Relaxed structures: In(101) on W2C(101) (ζ-Fe2N structure)

The metal film is strained to fit the substrate, and the learned potential PET-MAD placed it. DFT then relaxed the substrate's upper half and the film's two nearest planes, with the rest of the film rigid.

The strained film alone (36 In atoms), relaxed in r2SCAN+rVV10:
36
Lattice="-7.0126 6.0644 0 -7.0126 -6.0644 0 0 0 30.6408" pbc="T T F"
In -5.731 -3.86 17.085
In -8.61 -2.285 17.072
In -3.339 -1.919 17.078
In -11.936 -1.2 17.105
In -6.205 -0.332 17.093
In -1.006 0.118 17.088
In -9.637 0.882 17.066
In -3.884 1.71 17.095
In -7.229 2.833 17.073
In -6.708 -2.399 19.715
In -9.899 -1.137 19.713
In -4.348 -0.37 19.703
In -13.055 0.164 19.692
In -7.578 0.891 19.685
In -2.001 1.633 19.692
In -10.737 2.197 19.711
In -5.218 2.9 19.694
In -8.379 4.198 19.69
In -7.366 -4.209 22.318
In -10.482 -2.862 22.318
In -5.028 -2.188 22.318
In -8.145 -0.84 22.318
In -2.69 -0.166 22.318
In -11.261 0.508 22.318
In -5.807 1.181 22.318
In -8.924 2.529 22.318
In -6.586 4.55 22.318
In -5.421 -4.137 25.017
In -8.538 -2.79 25.017
In -3.084 -2.116 25.017
In -11.655 -1.442 25.017
In -6.2 -0.768 25.017
In -0.746 -0.094 25.017
In -9.317 0.579 25.017
In -3.863 1.253 25.017
In -6.98 2.601 25.017

The substrate's slab alone (24 C and 48 W atoms), relaxed in r2SCAN+rVV10:
72
Lattice="-7.0126 6.0644 0 -7.0126 -6.0644 0 0 0 30.6408" pbc="T T F"
C -4.879 -2.286 5.5
C -4.879 3.778 5.5
C -8.389 -3.821 5.686
W -6.372 -3.797 5.741
C -8.369 -0.767 5.712
C -1.356 -0.767 5.712
C -8.389 2.243 5.686
W -6.372 2.267 5.741
W -6.339 -0.765 5.763
W -6.339 5.299 5.763
W -10.357 -0.906 6.175
W -3.344 -0.906 6.175
W -10.374 2.391 6.168
W -3.362 2.391 6.168
W -8.213 -2.298 7.194
W -8.21 0.742 7.227
W -1.197 0.743 7.227
W -8.213 3.766 7.194
C -10.305 0.749 7.456
C -3.292 0.749 7.456
W -12.389 0.762 7.699
W -5.376 0.762 7.699
W -5.358 -2.315 7.8
W -5.358 3.75 7.8
W -10.125 -0.756 8.939
W -3.112 -0.756 8.939
W -10.127 2.262 8.934
W -3.115 2.262 8.934
C -8.67 -2.296 9.223
C -12.188 -0.734 9.216
C -5.175 -0.734 9.216
C -8.67 3.768 9.223
W -7.198 -3.777 9.523
W -7.24 -0.745 9.477
W -7.198 2.287 9.523
W -7.24 5.319 9.477
W -5.049 -2.303 10.667
W -12.001 0.723 10.724
W -4.988 0.723 10.724
W -5.049 3.761 10.667
C -7.088 -5.313 10.94
C -7.088 0.751 10.94
C -10.609 2.278 11.04
C -3.597 2.278 11.04
W -9.171 0.751 11.243
W -2.159 0.751 11.243
W -9.182 -2.264 11.262
W -9.182 3.801 11.262
W -7.01 -3.796 12.44
W -7.01 2.268 12.44
W -6.942 -0.696 12.473
W -6.942 5.369 12.473
C -5.54 -2.271 12.693
C -9.016 -0.727 12.739
C -2.004 -0.727 12.739
C -5.54 3.793 12.693
W -11.087 -0.723 12.958
W -4.074 -0.723 12.958
W -11.055 2.35 13.102
W -4.043 2.35 13.102
W -8.781 -2.454 13.936
W -8.781 3.611 13.936
W -8.956 0.863 14.107
W -1.944 0.863 14.107
W -12.971 0.701 14.482
C -10.94 0.706 14.532
W -5.958 0.701 14.482
C -3.927 0.706 14.532
W -6.189 -2.277 14.583
W -6.189 3.788 14.583
C -7.452 -3.9 14.833
C -7.452 2.165 14.833

The strained film alone (36 In atoms), relaxed in r2SCAN+rVV10:
36
Lattice="-7.0126 6.0644 0 -7.0126 -6.0644 0 0 0 30.6408" pbc="T T F"
In -5.997 -3.064 16.869
In -9.114 -1.716 16.869
In -3.659 -1.042 16.869
In -12.23 -0.368 16.869
In -6.776 0.306 16.869
In -1.322 0.979 16.869
In -9.893 1.653 16.869
In -4.439 2.327 16.869
In -7.555 3.675 16.869
In -6.297 -5.104 19.519
In -9.413 -3.756 19.519
In -3.959 -3.082 19.519
In -7.076 -1.735 19.519
In -1.622 -1.061 19.519
In -10.193 -0.387 19.519
In -4.738 0.287 19.519
In -7.855 1.635 19.519
In -5.518 3.656 19.519
In -7.538 -3.622 22.121
In -10.655 -2.275 22.121
In -5.201 -1.601 22.121
In -8.318 -0.253 22.121
In -2.863 0.421 22.121
In -11.434 1.095 22.121
In -5.98 1.768 22.121
In -9.097 3.116 22.121
In -6.759 5.137 22.121
In -5.594 -3.55 24.821
In -8.711 -2.203 24.821
In -3.257 -1.529 24.821
In -11.828 -0.855 24.821
In -6.373 -0.181 24.821
In -0.919 0.493 24.821
In -9.49 1.166 24.821
In -4.036 1.84 24.821
In -7.153 3.188 24.821
